Relaxed structures from a DFT study of the reaction O-H* + SiMe3(NMe2) → O-SiMe3* + HNMe2 (first ligand exchange) on dried amorphous SiO2, with strained, exposed Si and 1.4 free OH per nm²

They can include metastable forms and reference structures, such as a clean host or a free molecule. Learned potentials proposed many of the starting structures, and made any amorphous part.

A slab (H8O58Si29), relaxed in r2SCAN+rVV10 with the first 34 atoms held:
95
Lattice="12.0481 0 0 -0.1842 12.0409 0 0 0 27.5" pbc="T T F"
H 6.495 8.504 6
H 1.397 2.37 6.221
H 5.891 4.253 6.189
H 11.44 11.547 6.235
O 0.269 11.591 6.618
O 0.771 2.226 6.933
O 8.161 3.645 7.092
H 10.633 4.226 7.212
Si 6.606 3.958 7.436
Si 6.571 8.685 7.449
Si 0.771 0.764 7.654
O 7.192 10.182 7.743
H 2.94 4.14 7.884
Si 9.444 3.98 8.027
O 5.941 2.668 8.148
O 7.549 7.546 8.092
O 5.076 8.57 8.086
O 2.237 0.405 8.21
O 6.488 5.182 8.481
O 9.145 0.083 8.704
O 11.695 0.874 8.784
O 9.067 5.368 8.81
O 3.884 10.753 8.875
O 9.703 2.679 8.951
Si 7.654 6.183 8.968
Si 7.948 10.878 9
Si 3.326 0.06 9.347
Si 10.2 1.178 9.301
Si 4.285 9.267 9.312
O 8.806 9.659 9.647
O 2.968 8.441 9.835
O 6.863 11.426 10.101
O 5.329 9.28 10.562
O 2.308 11.819 10.685
Si 2.983 4.294 9.356
O 3.071 5.887 9.523
Si 5.342 2.503 9.634
O 4.483 1.142 9.651
O 4.34 3.699 10.006
O 1.752 3.638 10.206
O 6.599 2.63 10.642
O 7.389 6.404 10.551
Si 2.863 7.041 10.606
O 10.458 1.072 10.87
O 1.408 6.794 11.279
Si 9.113 9.525 11.275
O 9.171 3.24 11.546
O 4.099 7.122 11.665
O 10.53 10.162 11.721
Si 7.069 11.62 11.683
Si 7.734 2.516 11.761
Si 1.374 3.321 11.764
O 9.015 7.995 11.783
O 8.115 0.935 11.881
Si 10.461 2.294 11.922
O 11.813 3.156 11.872
Si 7.738 7.008 12.01
Si 5.05 8.421 11.955
O 7.958 10.337 12.084
Si 2.029 0.292 12.162
O 2.094 1.931 12.23
O 6.457 7.874 12.526
O 0.312 11.911 12.495
O 5.789 11.917 12.643
O 1.784 4.625 12.678
Si 1.207 6.164 12.766
O 4.313 9.386 13.013
Si 11.336 10.757 13.006
O 8.068 5.895 13.14
O 7.207 2.985 13.187
O 10.227 1.592 13.338
O 11.741 6.109 13.35
O 2.823 11.634 13.255
O 0.221 9.555 13.562
O 1.941 7.306 13.687
Si 3.606 10.432 14.025
O 10.246 11.323 14.131
Si 9.323 0.519 14.215
Si 6.256 0.075 14.278
O 7.688 11.705 14.323
Si 1.197 8.575 14.42
Si 7.524 2.651 14.747
Si 8.249 5.689 14.76
Si 11.401 6.347 14.948
O 2.467 9.557 14.869
O 4.852 11.166 14.865
O 6.249 1.574 14.977
O 9.791 6.141 15.103
O 8.81 1.747 15.227
O 7.841 4.17 15.277
H 7.233 7.57 15.426
O 0.083 7.78 15.364
O 7.223 6.625 15.587
O 0.1 5.252 15.882
H 11.721 4.402 16.002

A slab (C5H23NO58Si30), relaxed in r2SCAN+rVV10 with the first 34 atoms held:
117
Lattice="12.0481 0 0 -0.1842 12.0409 0 0 0 27.5" pbc="T T F"
H 6.495 8.504 6
H 1.397 2.37 6.221
H 5.891 4.253 6.189
H 11.44 11.547 6.235
O 0.269 11.591 6.618
O 0.771 2.226 6.933
O 8.161 3.645 7.092
H 10.633 4.226 7.212
Si 6.606 3.958 7.436
Si 6.571 8.685 7.449
Si 0.771 0.764 7.654
O 7.192 10.182 7.743
H 2.94 4.14 7.884
Si 9.444 3.98 8.027
O 5.941 2.668 8.148
O 7.549 7.546 8.092
O 5.076 8.57 8.086
O 2.237 0.405 8.21
O 6.488 5.182 8.481
O 9.145 0.083 8.704
O 11.695 0.874 8.784
O 9.067 5.368 8.81
O 3.884 10.753 8.875
O 9.703 2.679 8.951
Si 7.654 6.183 8.968
Si 7.948 10.878 9
Si 3.326 0.06 9.347
Si 10.2 1.178 9.301
Si 4.285 9.267 9.312
O 8.806 9.659 9.647
O 2.968 8.441 9.835
O 6.863 11.426 10.101
O 5.329 9.28 10.562
O 2.308 11.819 10.685
Si 2.978 4.292 9.352
O 3.077 5.883 9.518
Si 5.34 2.505 9.634
O 4.485 1.14 9.652
O 4.33 3.693 10.007
O 1.739 3.637 10.192
O 6.588 2.646 10.65
O 7.399 6.396 10.557
Si 2.863 7.039 10.596
O 10.457 1.07 10.869
O 1.396 6.801 11.243
Si 9.108 9.525 11.278
O 9.165 3.243 11.543
Si 1.358 3.321 11.749
O 4.092 7.121 11.664
O 10.523 10.164 11.732
Si 7.067 11.622 11.682
Si 7.73 2.518 11.761
O 9.011 7.996 11.787
O 8.109 0.939 11.861
Si 10.449 2.292 11.922
O 11.802 3.151 11.866
Si 7.741 7.002 12.021
Si 5.05 8.417 11.953
O 7.952 10.338 12.085
Si 2.026 0.292 12.161
O 2.087 1.935 12.221
O 6.451 7.862 12.523
O 0.312 11.906 12.503
O 5.788 11.924 12.644
O 1.764 4.635 12.651
Si 1.184 6.178 12.727
O 4.317 9.391 13.007
Si 11.333 10.753 13.017
O 7.217 2.973 13.197
O 8.074 5.904 13.166
O 10.208 1.585 13.335
O 11.729 6.142 13.316
O 2.823 11.643 13.258
O 0.213 9.548 13.575
O 1.944 7.305 13.652
H 3.744 5.359 13.953
Si 3.607 10.433 14.02
O 10.253 11.324 14.15
Si 9.327 0.517 14.231
H 4.77 3.951 14.219
Si 6.257 0.079 14.278
O 7.689 11.708 14.321
Si 1.2 8.563 14.414
H 2.65 2.939 14.616
C 4.489 4.928 14.62
H 5.366 5.579 14.582
Si 7.54 2.651 14.757
Si 8.307 5.688 14.781
Si 11.452 6.29 14.945
O 2.472 9.549 14.859
O 4.849 11.173 14.866
O 6.251 1.578 14.987
O 9.834 6.161 15.115
O 8.814 1.736 15.248
O 7.862 4.171 15.277
O 0.126 7.746 15.374
H 1.235 2.427 15.543
C 2.278 2.751 15.621
O 7.311 6.636 15.647
H 7.568 7.556 15.734
O 0.03 5.091 15.782
H 0.999 4.836 15.926
H 2.859 1.926 16.057
N 2.354 3.972 16.428
Si 3.896 4.853 16.381
H 2.698 7.015 16.544
H 4.428 7.204 16.849
C 3.561 6.566 17.039
H 5.307 2.952 17.146
H 6.118 4.506 17.389
C 5.158 3.989 17.457
H 0.808 3.399 17.736
C 1.855 3.708 17.783
H 3.374 6.578 18.115
H 2.427 2.918 18.286
H 1.907 4.616 18.386
H 4.859 3.983 18.508

A slab (C5H23NO58Si30), relaxed in r2SCAN+rVV10 with the first 34 atoms held:
117
Lattice="12.0481 0 0 -0.1842 12.0409 0 0 0 27.5" pbc="T T F"
H 6.495 8.504 6
H 1.397 2.37 6.221
H 5.891 4.253 6.189
H 11.44 11.547 6.235
O 0.269 11.591 6.618
O 0.771 2.226 6.933
O 8.161 3.645 7.092
H 10.633 4.226 7.212
Si 6.606 3.958 7.436
Si 6.571 8.685 7.449
Si 0.771 0.764 7.654
O 7.192 10.182 7.743
H 2.94 4.14 7.884
Si 9.444 3.98 8.027
O 5.941 2.668 8.148
O 7.549 7.546 8.092
O 5.076 8.57 8.086
O 2.237 0.405 8.21
O 6.488 5.182 8.481
O 9.145 0.083 8.704
O 11.695 0.874 8.784
O 9.067 5.368 8.81
O 3.884 10.753 8.875
O 9.703 2.679 8.951
Si 7.654 6.183 8.968
Si 7.948 10.878 9
Si 3.326 0.06 9.347
Si 10.2 1.178 9.301
Si 4.285 9.267 9.312
O 8.806 9.659 9.647
O 2.968 8.441 9.835
O 6.863 11.426 10.101
O 5.329 9.28 10.562
O 2.308 11.819 10.685
Si 2.981 4.292 9.354
O 3.072 5.884 9.52
Si 5.341 2.504 9.634
O 4.483 1.142 9.652
O 4.336 3.696 10.007
O 1.746 3.636 10.202
O 6.594 2.636 10.646
O 7.398 6.399 10.555
Si 2.865 7.04 10.6
O 10.461 1.075 10.87
O 1.403 6.802 11.261
Si 9.109 9.519 11.277
O 9.165 3.241 11.548
O 4.094 7.119 11.667
O 10.525 10.163 11.721
Si 7.071 11.617 11.682
Si 7.73 2.511 11.762
Si 1.367 3.32 11.759
O 9.016 7.99 11.785
O 8.115 0.933 11.867
Si 10.454 2.295 11.923
O 11.808 3.157 11.877
Si 7.74 7.001 12.023
Si 5.052 8.416 11.953
O 7.955 10.334 12.084
Si 2.028 0.292 12.161
O 2.09 1.933 12.232
O 6.452 7.864 12.516
O 0.314 11.908 12.496
O 5.792 11.913 12.646
O 1.775 4.631 12.667
Si 1.198 6.171 12.743
O 4.306 9.383 13.006
Si 11.334 10.754 13.004
O 7.202 2.959 13.194
O 8.067 5.889 13.153
O 10.218 1.591 13.338
O 11.733 6.133 13.321
O 2.825 11.64 13.257
O 0.219 9.548 13.555
O 1.944 7.301 13.676
Si 3.608 10.432 14.017
O 10.258 11.325 14.138
Si 9.329 0.514 14.221
Si 6.264 0.064 14.279
O 7.696 11.704 14.316
Si 1.197 8.573 14.409
H 5.03 4.571 14.554
Si 7.531 2.64 14.755
H 3.298 4.774 14.805
Si 8.25 5.708 14.782
Si 11.409 6.341 14.926
O 2.465 9.556 14.862
O 4.851 11.162 14.867
O 6.255 1.558 14.995
H 4.046 3.211 15.096
O 9.819 6.095 15.102
O 8.818 1.736 15.243
C 4.192 4.289 15.199
O 7.839 4.16 15.277
H 4.041 7.029 15.289
O 0.097 7.769 15.362
O 7.347 6.736 15.592
O 0.154 5.237 15.822
H 11.786 4.378 15.917
H 6.503 6.476 16.094
H 4.924 8.306 16.134
C 4.329 7.398 16.274
H 3.419 7.671 16.825
Si 4.471 4.75 16.983
N 5.127 6.395 16.984
H 6.748 3.9 17.54
H 2.09 5.3 17.467
H 5.54 2.609 17.565
C 5.725 3.654 17.83
H 2.479 3.653 17.944
C 2.861 4.678 17.926
H 6.162 7.822 18.125
C 5.569 6.916 18.279
H 6.198 6.184 18.786
H 5.656 3.729 18.917
H 4.726 7.17 18.935
H 2.99 4.994 18.964

A slab (C5H23NO58Si30), relaxed in r2SCAN+rVV10 with the first 34 atoms held:
117
Lattice="12.0481 0 0 -0.1842 12.0409 0 0 0 27.5" pbc="T T F"
H 6.495 8.504 6
H 1.397 2.37 6.221
H 5.891 4.253 6.189
H 11.44 11.547 6.235
O 0.269 11.591 6.618
O 0.771 2.226 6.933
O 8.161 3.645 7.092
H 10.633 4.226 7.212
Si 6.606 3.958 7.436
Si 6.571 8.685 7.449
Si 0.771 0.764 7.654
O 7.192 10.182 7.743
H 2.94 4.14 7.884
Si 9.444 3.98 8.027
O 5.941 2.668 8.148
O 7.549 7.546 8.092
O 5.076 8.57 8.086
O 2.237 0.405 8.21
O 6.488 5.182 8.481
O 9.145 0.083 8.704
O 11.695 0.874 8.784
O 9.067 5.368 8.81
O 3.884 10.753 8.875
O 9.703 2.679 8.951
Si 7.654 6.183 8.968
Si 7.948 10.878 9
Si 3.326 0.06 9.347
Si 10.2 1.178 9.301
Si 4.285 9.267 9.312
O 8.806 9.659 9.647
O 2.968 8.441 9.835
O 6.863 11.426 10.101
O 5.329 9.28 10.562
O 2.308 11.819 10.685
Si 2.981 4.291 9.352
O 3.083 5.882 9.515
Si 5.34 2.503 9.633
O 4.485 1.139 9.651
O 4.333 3.692 10.009
O 1.742 3.635 10.192
O 6.592 2.637 10.644
O 7.401 6.395 10.558
Si 2.867 7.038 10.594
O 10.45 1.069 10.87
O 1.399 6.801 11.238
Si 9.108 9.525 11.277
O 9.161 3.24 11.547
Si 1.355 3.32 11.748
O 4.095 7.117 11.663
O 10.522 10.168 11.725
Si 7.063 11.618 11.683
Si 7.725 2.515 11.764
O 9.014 7.996 11.787
O 8.104 0.935 11.877
Si 10.447 2.29 11.923
O 11.8 3.15 11.858
Si 7.746 7 12.022
Si 5.052 8.414 11.953
O 7.95 10.335 12.085
Si 2.023 0.293 12.161
O 2.086 1.936 12.225
O 6.453 7.858 12.524
O 0.306 11.914 12.495
O 1.757 4.636 12.649
O 5.782 11.914 12.643
Si 1.178 6.18 12.72
O 4.314 9.382 13.009
Si 11.329 10.761 13.011
O 7.197 2.98 13.191
O 8.089 5.904 13.167
O 10.211 1.585 13.336
O 11.713 6.152 13.287
O 2.817 11.634 13.255
O 0.216 9.561 13.566
O 1.928 7.306 13.653
Si 3.601 10.427 14.019
H 3.693 4.863 14.065
O 10.242 11.323 14.141
Si 9.318 0.517 14.223
Si 6.249 0.071 14.278
O 7.681 11.702 14.324
Si 1.187 8.567 14.409
Si 7.517 2.647 14.751
H 2.509 2.95 14.809
Si 8.301 5.671 14.783
Si 11.455 6.285 14.92
O 2.466 9.542 14.86
O 4.843 11.162 14.865
O 6.236 1.571 14.982
C 3.93 5.126 15.097
O 9.85 6.079 15.131
O 8.799 1.741 15.232
H 4.026 6.211 15.157
O 7.818 4.166 15.284
H 4.907 4.685 15.342
O 0.087 7.759 15.352
O 7.314 6.637 15.637
H 7.512 7.576 15.634
O 0.157 5.119 15.724
H 1.16 5.072 15.756
C 2.732 3.189 15.853
N 2.875 4.643 16
H 3.648 2.646 16.128
H 1.907 2.828 16.466
H 3.434 7.598 16.952
H 1.745 7.283 17.378
C 2.782 7.067 17.648
Si 3.091 5.228 17.663
H 5.577 5.409 17.666
H 5.06 3.795 18.165
C 4.829 4.861 18.245
H 0.836 4.437 18.308
H 2.96 7.486 18.642
C 1.836 4.369 18.739
H 2.074 3.314 18.891
H 4.951 5.142 19.294
H 1.809 4.842 19.724

A slab (C5H23NO58Si30), relaxed in r2SCAN+rVV10 with the first 34 atoms held:
117
Lattice="12.0481 0 0 -0.1842 12.0409 0 0 0 27.5" pbc="T T F"
H 6.495 8.504 6
H 1.397 2.37 6.221
H 5.891 4.253 6.189
H 11.44 11.547 6.236
O 0.269 11.59 6.618
O 0.771 2.226 6.933
O 8.161 3.645 7.092
H 10.634 4.226 7.212
Si 6.606 3.958 7.436
Si 6.571 8.685 7.449
Si 0.771 0.764 7.654
O 7.192 10.182 7.744
H 2.94 4.14 7.884
Si 9.444 3.98 8.027
O 5.941 2.668 8.148
O 7.549 7.546 8.092
O 5.076 8.57 8.086
O 2.237 0.405 8.21
O 6.488 5.182 8.481
O 9.145 0.083 8.704
O 11.695 0.874 8.784
O 9.067 5.368 8.81
O 3.884 10.753 8.875
O 9.703 2.679 8.951
Si 7.654 6.183 8.968
Si 7.948 10.878 9
Si 3.326 0.06 9.346
Si 10.2 1.178 9.301
Si 4.285 9.267 9.312
O 8.806 9.659 9.647
O 2.968 8.441 9.835
O 6.863 11.426 10.101
O 5.329 9.28 10.562
O 2.308 11.819 10.685
Si 2.98 4.291 9.352
O 3.077 5.883 9.518
Si 5.34 2.504 9.634
O 4.485 1.14 9.652
O 4.333 3.693 10.008
O 1.742 3.634 10.192
O 6.591 2.638 10.648
O 7.397 6.397 10.556
Si 2.863 7.039 10.596
O 10.454 1.069 10.87
O 1.395 6.801 11.243
Si 9.109 9.525 11.277
O 9.164 3.24 11.546
Si 1.357 3.32 11.748
O 4.092 7.12 11.664
O 10.524 10.163 11.73
Si 7.066 11.62 11.683
Si 7.728 2.516 11.763
O 9.012 7.995 11.785
O 8.108 0.936 11.873
Si 10.45 2.29 11.923
O 11.802 3.151 11.861
Si 7.742 7.001 12.019
Si 5.05 8.415 11.954
O 7.952 10.336 12.085
Si 2.025 0.29 12.161
O 2.085 1.933 12.222
O 6.453 7.862 12.523
O 0.312 11.903 12.502
O 5.787 11.919 12.645
O 1.762 4.634 12.651
Si 1.182 6.177 12.727
O 4.317 9.387 13.009
Si 11.332 10.751 13.017
O 7.208 2.978 13.194
O 8.076 5.901 13.161
O 10.215 1.584 13.336
O 11.728 6.14 13.316
O 2.823 11.64 13.257
O 0.21 9.546 13.577
O 1.943 7.304 13.651
H 3.724 5.359 13.958
Si 3.606 10.431 14.021
O 10.248 11.321 14.146
Si 9.325 0.517 14.226
H 4.754 3.955 14.227
Si 6.256 0.077 14.278
O 7.687 11.704 14.324
Si 1.199 8.561 14.414
H 2.644 2.933 14.626
C 4.47 4.932 14.626
H 5.344 5.584 14.59
Si 7.534 2.654 14.755
Si 8.302 5.69 14.777
Si 11.447 6.289 14.945
O 2.471 9.548 14.86
O 4.848 11.17 14.866
O 6.247 1.577 14.984
O 9.827 6.166 15.112
O 8.81 1.739 15.239
O 7.858 4.173 15.277
O 0.127 7.742 15.374
H 1.228 2.416 15.55
C 2.27 2.746 15.63
O 7.291 6.635 15.631
H 7.486 7.574 15.643
O 0.017 5.087 15.784
H 0.986 4.828 15.928
H 2.854 1.925 16.071
N 2.337 3.97 16.433
Si 3.876 4.856 16.387
H 2.647 7.001 16.583
H 4.383 7.219 16.825
C 3.535 6.567 17.047
H 5.282 2.953 17.15
H 6.104 4.502 17.384
C 5.14 3.992 17.459
H 0.791 3.385 17.736
C 1.833 3.71 17.788
H 3.385 6.58 18.128
H 2.414 2.934 18.302
H 1.867 4.624 18.383
H 4.848 3.99 18.512

A slab (H8O58Si29), relaxed in r2SCAN+rVV10 with the first 34 atoms held:
95
Lattice="12.0481 0 0 -0.1842 12.0409 0 0 0 27.5" pbc="T T F"
H 6.495 8.504 6
H 1.397 2.37 6.221
H 5.891 4.253 6.189
H 11.44 11.547 6.236
O 0.269 11.59 6.618
O 0.771 2.226 6.933
O 8.161 3.645 7.092
H 10.634 4.226 7.212
Si 6.606 3.958 7.436
Si 6.571 8.685 7.449
Si 0.771 0.764 7.654
O 7.192 10.182 7.744
H 2.94 4.14 7.884
Si 9.444 3.98 8.027
O 5.941 2.668 8.148
O 7.549 7.546 8.092
O 5.076 8.57 8.086
O 2.237 0.405 8.21
O 6.488 5.182 8.481
O 9.145 0.083 8.704
O 11.695 0.874 8.784
O 9.067 5.368 8.81
O 3.884 10.753 8.875
O 9.703 2.679 8.951
Si 7.654 6.183 8.968
Si 7.948 10.878 9
Si 3.326 0.06 9.346
Si 10.2 1.178 9.301
Si 4.285 9.267 9.312
O 8.806 9.659 9.647
O 2.968 8.441 9.835
O 6.863 11.426 10.101
O 5.329 9.28 10.562
O 2.308 11.819 10.685
Si 2.979 4.293 9.356
O 3.066 5.885 9.525
Si 5.342 2.505 9.635
O 4.484 1.142 9.652
O 4.337 3.699 10.005
O 1.748 3.639 10.208
O 6.596 2.641 10.645
O 7.393 6.403 10.552
Si 2.864 7.042 10.605
O 10.462 1.074 10.869
O 1.408 6.805 11.281
Si 9.111 9.525 11.276
O 9.171 3.242 11.546
O 4.099 7.121 11.666
O 10.527 10.163 11.725
Si 7.07 11.621 11.682
Si 7.735 2.516 11.76
Si 1.37 3.32 11.767
O 9.016 7.994 11.784
O 8.114 0.936 11.865
Si 10.458 2.294 11.924
O 11.811 3.156 11.876
Si 7.741 7.005 12.013
Si 5.053 8.419 11.954
O 7.955 10.336 12.084
Si 2.03 0.292 12.163
O 2.093 1.931 12.232
O 6.458 7.871 12.524
O 0.315 11.905 12.499
O 5.792 11.919 12.645
O 1.783 4.628 12.678
Si 1.205 6.166 12.762
O 4.314 9.385 13.011
Si 11.336 10.755 13.01
O 8.07 5.893 13.145
O 7.213 2.975 13.191
O 10.219 1.581 13.333
O 11.742 6.121 13.35
O 2.827 11.635 13.254
O 0.22 9.545 13.559
O 1.946 7.297 13.697
Si 3.612 10.435 14.022
O 10.253 11.319 14.142
Si 9.331 0.516 14.226
Si 6.261 0.077 14.278
O 7.693 11.704 14.321
Si 1.203 8.577 14.417
Si 7.534 2.648 14.751
Si 8.261 5.686 14.765
Si 11.404 6.346 14.948
O 2.472 9.557 14.867
O 4.856 11.166 14.865
O 6.254 1.574 14.983
O 9.798 6.16 15.099
O 8.815 1.74 15.236
O 7.843 4.169 15.276
O 0.103 7.779 15.379
H 7.328 7.575 15.517
O 7.238 6.624 15.597
O 0.006 5.174 15.861
H 0.84 5.355 16.296

A slab (C3H16O58Si30), relaxed in r2SCAN+rVV10 with the first 34 atoms held:
107
Lattice="12.0481 0 0 -0.1842 12.0409 0 0 0 27.5" pbc="T T F"
H 6.495 8.504 6
H 1.397 2.37 6.221
H 5.891 4.253 6.189
H 11.44 11.547 6.235
O 0.269 11.591 6.618
O 0.771 2.226 6.933
O 8.161 3.645 7.092
H 10.633 4.226 7.212
Si 6.606 3.958 7.436
Si 6.571 8.685 7.449
Si 0.771 0.764 7.654
O 7.192 10.182 7.743
H 2.94 4.14 7.884
Si 9.444 3.98 8.027
O 5.941 2.668 8.148
O 7.549 7.546 8.092
O 5.076 8.57 8.086
O 2.237 0.405 8.21
O 6.488 5.182 8.481
O 9.145 0.083 8.704
O 11.695 0.874 8.784
O 9.067 5.368 8.81
O 3.884 10.753 8.875
O 9.703 2.679 8.951
Si 7.654 6.183 8.968
Si 7.948 10.878 9
Si 3.326 0.06 9.347
Si 10.2 1.178 9.301
Si 4.285 9.267 9.312
O 8.806 9.659 9.647
O 2.968 8.441 9.835
O 6.863 11.426 10.101
O 5.329 9.28 10.562
O 2.308 11.819 10.685
Si 2.978 4.295 9.356
O 3.071 5.887 9.524
Si 5.341 2.506 9.635
O 4.484 1.142 9.652
O 4.334 3.697 10.005
O 1.745 3.644 10.208
O 7.397 6.4 10.555
Si 2.862 7.042 10.606
O 6.591 2.651 10.65
O 10.472 1.079 10.868
O 1.407 6.796 11.279
Si 9.109 9.524 11.277
O 9.174 3.247 11.541
O 4.094 7.127 11.67
O 10.525 10.166 11.723
Si 7.073 11.624 11.68
O 8.123 0.938 11.841
Si 7.74 2.516 11.755
Si 1.373 3.325 11.767
O 9.015 7.994 11.786
Si 10.46 2.298 11.921
O 11.814 3.161 11.888
Si 7.741 7.005 12.02
Si 5.053 8.423 11.955
O 7.953 10.336 12.083
Si 2.029 0.295 12.16
O 2.095 1.935 12.229
O 6.452 7.864 12.522
O 0.313 11.914 12.494
O 5.796 11.935 12.641
O 1.789 4.629 12.682
Si 1.212 6.168 12.767
O 4.32 9.391 13.016
Si 11.341 10.756 13.004
O 7.232 2.954 13.198
O 8.071 5.892 13.153
O 10.211 1.592 13.334
O 2.824 11.639 13.253
O 11.748 6.116 13.356
O 0.229 9.553 13.551
O 1.948 7.312 13.686
Si 3.611 10.441 14.023
O 10.267 11.323 14.142
Si 9.342 0.511 14.227
H 4.544 6.211 14.153
Si 6.266 0.084 14.275
O 7.699 11.716 14.301
Si 1.204 8.583 14.416
Si 7.561 2.631 14.757
H 4.96 4.643 14.848
Si 8.271 5.691 14.772
O 2.471 9.565 14.868
O 4.852 11.187 14.859
O 6.272 1.574 15
Si 11.415 6.356 14.954
C 4.632 5.658 15.091
O 9.811 6.136 15.116
O 8.84 1.722 15.261
O 7.887 4.147 15.277
O 0.098 7.789 15.369
H 3.628 5.578 15.515
O 7.288 6.652 15.587
H 5.398 8.869 15.811
O 0.13 5.266 15.886
H 11.763 4.408 15.99
Si 5.785 6.495 16.291
C 5.24 8.225 16.678
H 4.183 8.274 16.947
H 5.818 8.645 17.504
H 6.261 4.46 17.633
C 5.954 5.486 17.846
H 5.003 5.442 18.384
H 6.695 5.924 18.519

A slab (C3H16O58Si30), relaxed in r2SCAN+rVV10 with the first 34 atoms held:
107
Lattice="12.0481 0 0 -0.1842 12.0409 0 0 0 27.5" pbc="T T F"
H 6.495 8.504 6
H 1.397 2.37 6.221
H 5.891 4.253 6.189
H 11.44 11.547 6.235
O 0.269 11.591 6.618
O 0.771 2.226 6.933
O 8.161 3.645 7.092
H 10.633 4.226 7.212
Si 6.606 3.958 7.436
Si 6.571 8.685 7.449
Si 0.771 0.764 7.654
O 7.192 10.182 7.743
H 2.94 4.14 7.884
Si 9.444 3.98 8.027
O 5.941 2.668 8.148
O 7.549 7.546 8.092
O 5.076 8.57 8.086
O 2.237 0.405 8.21
O 6.488 5.182 8.481
O 9.145 0.083 8.704
O 11.695 0.874 8.784
O 9.067 5.368 8.81
O 3.884 10.753 8.875
O 9.703 2.679 8.951
Si 7.654 6.183 8.968
Si 7.948 10.878 9
Si 3.326 0.06 9.347
Si 10.2 1.178 9.301
Si 4.285 9.267 9.312
O 8.806 9.659 9.647
O 2.968 8.441 9.835
O 6.863 11.426 10.101
O 5.329 9.28 10.562
O 2.308 11.819 10.685
Si 2.976 4.294 9.356
O 3.065 5.886 9.527
Si 5.341 2.507 9.636
O 4.484 1.143 9.653
O 4.332 3.698 10.005
O 1.743 3.643 10.21
O 7.398 6.401 10.555
Si 2.861 7.043 10.606
O 6.589 2.657 10.652
O 10.474 1.08 10.868
O 1.406 6.804 11.283
Si 9.108 9.524 11.278
O 9.175 3.247 11.541
O 4.093 7.127 11.671
O 10.524 10.165 11.727
Si 7.074 11.626 11.68
O 8.122 0.939 11.832
Si 7.74 2.516 11.754
Si 1.371 3.323 11.77
O 9.015 7.994 11.786
Si 10.459 2.297 11.924
O 11.813 3.16 11.891
Si 7.743 7.003 12.02
Si 5.055 8.422 11.954
O 7.952 10.336 12.083
Si 2.03 0.294 12.161
O 2.095 1.933 12.231
O 6.452 7.86 12.522
O 0.317 11.906 12.498
O 5.798 11.935 12.643
O 1.793 4.63 12.681
Si 1.213 6.167 12.766
O 4.324 9.389 13.017
Si 11.34 10.753 13.008
O 7.235 2.95 13.2
O 8.074 5.889 13.151
O 10.206 1.581 13.33
O 2.828 11.639 13.251
O 11.754 6.118 13.363
O 0.226 9.543 13.551
O 1.955 7.303 13.695
Si 3.617 10.443 14.021
Si 9.346 0.508 14.236
H 4.524 6.225 14.187
O 10.271 11.318 14.151
Si 6.271 0.085 14.277
O 7.702 11.712 14.303
Si 1.21 8.583 14.415
Si 7.569 2.63 14.76
Si 8.282 5.688 14.769
H 4.993 4.66 14.853
O 2.476 9.565 14.867
O 4.855 11.188 14.86
O 6.275 1.574 15.002
Si 11.417 6.352 14.96
C 4.647 5.664 15.115
O 9.816 6.151 15.108
O 8.84 1.718 15.265
O 7.885 4.149 15.276
O 0.118 7.786 15.386
H 3.653 5.554 15.558
O 7.303 6.659 15.581
H 5.431 8.881 15.783
O 0.03 5.19 15.881
H 0.844 5.398 16.34
Si 5.81 6.517 16.298
C 5.264 8.253 16.66
H 4.205 8.312 16.92
H 5.838 8.686 17.482
H 6.327 4.51 17.661
C 5.994 5.529 17.866
H 5.048 5.469 18.411
H 6.729 5.993 18.528

A slab (C3H16O58Si30), relaxed in r2SCAN+rVV10 with the first 34 atoms held:
107
Lattice="12.0481 0 0 -0.1842 12.0409 0 0 0 27.5" pbc="T T F"
H 6.495 8.504 6
H 1.397 2.37 6.221
H 5.891 4.253 6.189
H 11.44 11.547 6.235
O 0.269 11.591 6.618
O 0.771 2.226 6.933
O 8.161 3.645 7.092
H 10.633 4.226 7.212
Si 6.606 3.958 7.436
Si 6.571 8.685 7.449
Si 0.771 0.764 7.654
O 7.192 10.182 7.743
H 2.94 4.14 7.884
Si 9.444 3.98 8.027
O 5.941 2.668 8.148
O 7.549 7.546 8.092
O 5.076 8.57 8.086
O 2.237 0.405 8.21
O 6.488 5.182 8.481
O 9.145 0.083 8.704
O 11.695 0.874 8.784
O 9.067 5.368 8.81
O 3.884 10.753 8.875
O 9.703 2.679 8.951
Si 7.654 6.183 8.968
Si 7.948 10.878 9
Si 3.326 0.06 9.347
Si 10.2 1.178 9.301
Si 4.285 9.267 9.312
O 8.806 9.659 9.647
O 2.968 8.441 9.835
O 6.863 11.426 10.101
O 5.329 9.28 10.562
O 2.308 11.819 10.685
Si 2.982 4.294 9.354
O 3.074 5.887 9.521
Si 5.341 2.504 9.634
O 4.483 1.142 9.652
O 4.337 3.698 10.006
O 1.749 3.641 10.204
O 6.596 2.638 10.643
O 7.395 6.402 10.553
Si 2.865 7.041 10.603
O 10.466 1.079 10.87
O 1.409 6.794 11.274
Si 9.108 9.523 11.277
O 9.171 3.246 11.539
O 4.096 7.123 11.668
O 10.525 10.162 11.725
Si 7.07 11.623 11.681
Si 7.737 2.516 11.755
Si 1.374 3.324 11.763
O 9.014 7.993 11.787
O 8.121 0.936 11.862
Si 10.46 2.302 11.919
O 11.814 3.165 11.877
Si 7.737 7.006 12.017
Si 5.051 8.42 11.956
O 7.953 10.337 12.085
Si 2.026 0.293 12.16
O 2.09 1.932 12.229
O 6.455 7.871 12.52
O 0.31 11.91 12.494
O 5.787 11.93 12.636
O 1.792 4.626 12.677
Si 1.213 6.165 12.76
O 4.313 9.39 13.011
Si 11.333 10.758 13.008
O 8.066 5.887 13.144
O 7.217 2.971 13.188
O 10.219 1.605 13.338
O 11.748 6.106 13.344
O 2.819 11.638 13.254
O 0.215 9.556 13.57
O 1.942 7.309 13.684
Si 3.604 10.436 14.02
O 10.248 11.334 14.132
Si 9.326 0.528 14.216
Si 6.253 0.087 14.27
O 7.687 11.724 14.305
Si 1.197 8.577 14.419
Si 7.53 2.65 14.75
Si 8.263 5.693 14.761
Si 11.422 6.332 14.944
O 2.467 9.56 14.868
O 4.848 11.179 14.858
O 6.249 1.58 14.986
O 9.821 6.095 15.114
O 8.815 1.745 15.241
O 7.84 4.168 15.276
O 0.088 7.773 15.367
H 8.313 9.55 15.447
O 7.309 6.703 15.544
H 11.808 4.372 15.94
O 0.148 5.246 15.87
H 5.315 8.961 16.138
H 9.569 8.768 16.411
C 8.535 9.122 16.428
Si 7.343 7.752 16.83
C 5.608 8.385 17.017
H 4.9 7.56 17.131
H 8.475 9.932 17.161
H 5.507 9.038 17.887
H 8.879 6.364 18.186
C 7.892 6.809 18.339
H 7.194 6.005 18.581
H 7.96 7.465 19.21
